Relaxed structures: Pm-3n Nb3Sn(111) on P42/nmc ZrO2(101)

1 cell of Nb3Sn(111) on 2 of ZrO2(101), with [1-10] along [010]; the film is strained by −2.4% and −3.9% in the plane and +3.4% along its normal. The learned potential PET-MAD placed the film on the substrate, for up to three pairs of terminations. DFT then relaxed up to 6 Å on each side of the interface, with the rest of the substrate held and the rest of the film rigid, and the same atoms of each slab alone.

The interface (24 Nb, 56 O, 8 Sn and 28 Zr atoms), relaxed in r2SCAN+rVV10:
116
Lattice="-7.1917 0 0 -3.5958 -6.3232 0 0 0 48" pbc="T T F"
O -5.413 -0.567 7.429
O -1.818 -0.567 7.429
O -7.19 -4.065 7.645
O -3.594 -4.065 7.645
Zr -8.994 -5.008 8.258
Zr -5.399 -5.008 8.258
Zr -7.173 -1.747 8.375
Zr -3.577 -1.747 8.375
O -5.387 -2.622 8.947
O -1.791 -2.622 8.947
O -7.2 -6.211 9.206
O -3.604 -6.211 9.206
O -8.995 -4.787 10.343
O -5.399 -4.787 10.343
O -7.187 -2.025 10.611
O -3.591 -2.025 10.611
Zr -5.392 -2.908 11.203
Zr -1.796 -2.908 11.203
Zr -7.19 -6.034 11.258
Zr -3.594 -6.034 11.258
O -5.393 -0.58 11.83
O -1.797 -0.58 11.83
O -7.193 -4.152 12.109
O -3.597 -4.152 12.109
O -5.394 -2.713 13.293
O -1.798 -2.713 13.293
O -7.192 -6.301 13.588
O -3.596 -6.301 13.588
Zr -7.192 -3.995 14.18
Zr -3.596 -3.995 14.18
Zr -5.394 -0.834 14.18
Zr -1.798 -0.834 14.18
O -8.99 -4.852 14.772
O -5.394 -4.852 14.772
O -7.192 -2.117 15.066
O -3.596 -2.117 15.066
O -5.394 -0.668 16.25
O -1.798 -0.668 16.25
O -7.192 -4.256 16.545
O -3.596 -4.256 16.545
Zr -8.99 -5.112 17.137
Zr -5.394 -5.112 17.137
Zr -7.192 -1.951 17.137
Zr -3.596 -1.951 17.137
O -5.394 -2.807 17.729
O -1.798 -2.807 17.729
O -7.192 -0.072 18.024
O -3.596 -0.072 18.024
O -8.99 -4.946 19.208
O -5.394 -4.946 19.208
O -7.192 -2.211 19.503
O -3.596 -2.211 19.503
Zr -7.192 -6.229 20.095
Zr -3.596 -6.229 20.095
Zr -5.394 -3.067 20.095
Zr -1.798 -3.067 20.095
O -5.394 -0.762 20.687
O -1.798 -0.762 20.687
O -7.192 -4.35 20.982
O -3.596 -4.35 20.982
O -5.356 -2.907 22.21
O -1.702 -2.84 22.151
O -3.577 -0.327 22.417
O -0.095 -0.167 22.464
Zr -7.273 -4.089 23.023
Zr -5.459 -0.95 23.007
Zr -3.659 -4.255 23.075
Zr -1.846 -1.064 23.128
O -9.002 -5.085 23.286
O -5.54 -5.079 23.704
O -7.117 -2.217 24.015
O -3.319 -2.529 24.127
O -4.91 -0.676 24.958
O -3.606 -5.014 25.261
O -7.44 -4.369 25.311
O -1.733 -0.931 25.335
Zr -5.562 -5.171 25.839
Zr -7.418 -2.352 26.057
Zr -3.687 -1.913 26.078
Zr -9.08 -5.382 26.166
O -5.363 -3.13 26.209
O -2.114 -3.188 26.797
O -7.012 -6.281 27.006
O -6.481 -0.82 27.005
Nb -2.418 -3.949 28.824
Nb -7.209 -5.443 28.876
Nb -6.052 -0.623 28.946
Sn -5.225 -3.363 29.531
Nb -7.985 -2.764 30.437
Nb -3.419 -1.165 30.441
Nb -4.347 -5.974 30.453
Sn -8.839 -5.405 31.275
Nb -6.09 -1.762 31.942
Nb -6.117 -4.848 31.975
Nb -3.49 -3.322 31.958
Sn -1.645 -1.201 32.793
Nb -3.421 -5.399 33.58
Nb -7.955 -3.855 33.595
Nb -4.378 -0.66 33.599
Sn -5.239 -3.301 34.362
Nb -6.111 -5.968 35.146
Nb -2.514 -2.746 35.154
Nb -7.073 -1.196 35.152
Sn -8.836 -5.41 35.939
Nb -7.01 -3.316 36.749
Nb -4.383 -1.741 36.743
Nb -4.35 -4.84 36.756
Sn -1.643 -1.187 37.416
Nb -7.051 -5.478 38.315
Nb -2.471 -3.797 38.314
Nb -6.18 -0.612 38.328
Sn -5.244 -3.298 39.092
Nb -4.471 -5.987 39.761
Nb -7.936 -2.613 39.764
Nb -3.336 -1.265 39.757
Sn -8.827 -5.381 40.678

The strained slab of Pm-3n Nb3Sn(111) alone (24 Nb and 8 Sn atoms), relaxed in r2SCAN+rVV10:
32
Lattice="-7.1917 0 0 -3.5958 -6.3232 0 0 0 25.6" pbc="T T F"
Nb -7.24 -5.37 6.962
Nb -2.577 -4.198 6.967
Nb -5.932 -0.704 6.987
Sn -5.248 -3.415 7.481
Nb -4.302 -6.093 8.358
Nb -8.028 -2.919 8.38
Nb -3.426 -1.218 8.351
Sn -8.84 -5.522 9.317
Nb -6.125 -4.954 9.899
Nb -3.479 -3.416 9.879
Nb -6.115 -1.846 9.875
Sn -1.653 -1.297 10.728
Nb -3.452 -5.495 11.535
Nb -7.948 -3.932 11.54
Nb -4.373 -0.773 11.551
Sn -5.249 -3.394 12.296
Nb -6.122 -6.061 13.08
Nb -2.524 -2.839 13.088
Nb -7.083 -1.288 13.086
Sn -8.846 -5.503 13.872
Nb -4.361 -4.933 14.69
Nb -7.021 -3.409 14.682
Nb -4.393 -1.834 14.677
Sn -1.654 -1.279 15.35
Nb -7.062 -5.571 16.249
Nb -2.481 -3.889 16.248
Nb -6.19 -0.705 16.262
Sn -5.254 -3.39 17.025
Nb -4.482 -6.08 17.694
Nb -7.946 -2.705 17.698
Nb -3.346 -1.358 17.69
Sn -8.837 -5.474 18.611

The interface (24 Nb, 56 O, 8 Sn and 28 Zr atoms), relaxed in r2SCAN+rVV10:
116
Lattice="-7.1917 0 0 -3.5958 -6.3232 0 0 0 46.08" pbc="T T F"
O -5.413 -0.567 6.802
O -1.818 -0.567 6.802
O -7.19 -4.065 7.018
O -3.594 -4.065 7.018
Zr -8.994 -5.008 7.631
Zr -5.399 -5.008 7.631
Zr -7.173 -1.747 7.748
Zr -3.577 -1.747 7.748
O -5.387 -2.622 8.32
O -1.791 -2.622 8.32
O -7.2 -6.211 8.579
O -3.604 -6.211 8.579
O -8.995 -4.787 9.716
O -5.399 -4.787 9.716
O -7.187 -2.025 9.984
O -3.591 -2.025 9.984
Zr -7.19 -6.034 10.63
Zr -3.594 -6.034 10.63
Zr -5.392 -2.908 10.576
Zr -1.796 -2.908 10.576
O -5.393 -0.58 11.203
O -1.797 -0.58 11.203
O -7.193 -4.152 11.482
O -3.597 -4.152 11.482
O -5.394 -2.713 12.666
O -1.798 -2.713 12.666
O -7.192 -6.301 12.96
O -3.596 -6.301 12.96
Zr -7.192 -3.995 13.553
Zr -3.596 -3.995 13.553
Zr -5.394 -0.834 13.553
Zr -1.798 -0.834 13.553
O -8.99 -4.852 14.145
O -5.394 -4.852 14.145
O -7.192 -2.117 14.439
O -3.596 -2.117 14.439
O -5.394 -0.668 15.623
O -1.798 -0.668 15.623
O -7.192 -4.256 15.918
O -3.596 -4.256 15.918
Zr -8.99 -5.112 16.51
Zr -5.394 -5.112 16.51
Zr -7.192 -1.951 16.51
Zr -3.596 -1.951 16.51
O -5.394 -2.807 17.102
O -1.798 -2.807 17.102
O -7.192 -0.072 17.397
O -3.596 -0.072 17.397
O -8.99 -4.946 18.581
O -5.394 -4.946 18.581
O -7.192 -2.211 18.876
O -3.596 -2.211 18.876
Zr -7.192 -6.229 19.468
Zr -3.596 -6.229 19.468
Zr -5.394 -3.067 19.468
Zr -1.798 -3.067 19.468
O -5.394 -0.762 20.06
O -1.798 -0.762 20.06
O -7.192 -4.35 20.355
O -3.596 -4.35 20.355
O -5.322 -2.859 21.512
O -1.75 -2.896 21.576
O -7.18 -0.268 21.81
O -3.669 -0.166 21.834
Zr -7.262 -4.246 22.438
Zr -3.675 -4.143 22.397
Zr -1.847 -0.955 22.411
Zr -5.426 -1.057 22.457
O -5.425 -5.08 22.713
O -9.102 -5.063 23.073
O -3.572 -2.247 23.335
O -6.951 -2.467 23.439
O -1.422 -0.697 24.401
O -5.331 -0.903 24.646
O -7.202 -4.849 24.746
O -3.838 -4.416 24.727
Zr -9.189 -5.211 25.276
O -1.838 -3.034 25.427
Zr -3.794 -2.295 25.368
Zr -7.248 -2.02 25.403
Zr -5.493 -5.385 25.616
O -5.547 -3.121 26.257
O -7.037 -0.132 26.392
O -3.077 -0.725 26.487
Sn -8.694 -3.756 27.952
Nb -3.622 -5.807 28.335
Nb -5.663 -3.943 28.36
Nb -2.709 -0.409 28.439
Sn -5.233 -1.289 29.389
Nb -8.014 -1.859 30.009
Nb -3.389 -3.43 30.093
Nb -7.833 -5.027 30.282
Sn -5.151 -5.529 30.892
Nb -6.074 -2.89 31.645
Nb -3.389 -1.303 31.642
Nb -9.685 -6.048 31.702
Sn -8.784 -3.393 32.465
Nb -6.969 -5.529 33.239
Nb -4.315 -3.951 33.243
Nb -0.671 -0.769 33.234
Sn -5.168 -1.32 34.039
Nb -9.652 -5.003 34.785
Nb -6.976 -3.427 34.786
Nb -2.458 -1.859 34.795
Sn -5.171 -5.538 35.6
Nb -4.333 -2.876 36.446
Nb -6.924 -1.292 36.45
Nb -7.87 -6.129 36.456
Sn -8.765 -3.44 36.992
Nb -3.388 -5.467 37.983
Nb -6.115 -4.014 37.987
Nb -2.4 -0.835 37.975
Sn -5.174 -1.331 38.902
Nb -8.019 -4.906 39.34
Nb -3.193 -3.369 39.348
Nb -7.911 -2.066 39.354

The strained slab of Pm-3n Nb3Sn(111) alone (24 Nb and 8 Sn atoms), relaxed in r2SCAN+rVV10:
32
Lattice="-7.1917 0 0 -3.5958 -6.3232 0 0 0 25.6" pbc="T T F"
Sn -8.837 -3.38 7.065
Nb -3.551 -5.618 7.917
Nb -5.976 -3.964 7.917
Nb -2.547 -0.574 7.896
Sn -5.223 -1.285 8.568
Nb -7.865 -4.942 9.353
Nb -3.449 -3.481 9.353
Nb -8.009 -1.771 9.361
Sn -5.234 -5.505 10.269
Nb -9.707 -6.045 10.91
Nb -6.116 -2.858 10.897
Nb -3.437 -1.303 10.905
Sn -8.828 -3.406 11.726
Nb -7.038 -5.532 12.519
Nb -4.361 -3.927 12.531
Nb -0.733 -0.766 12.515
Sn -5.229 -1.304 13.299
Nb -9.712 -4.987 14.045
Nb -7.036 -3.412 14.046
Nb -2.518 -1.843 14.055
Sn -5.231 -5.523 14.86
Nb -7.93 -6.113 15.716
Nb -4.393 -2.861 15.706
Nb -6.984 -1.276 15.71
Sn -8.825 -3.425 16.252
Nb -3.448 -5.451 17.243
Nb -6.176 -3.998 17.247
Nb -2.46 -0.819 17.235
Sn -5.234 -1.316 18.162
Nb -8.079 -4.891 18.6
Nb -3.253 -3.353 18.608
Nb -7.971 -2.051 18.614
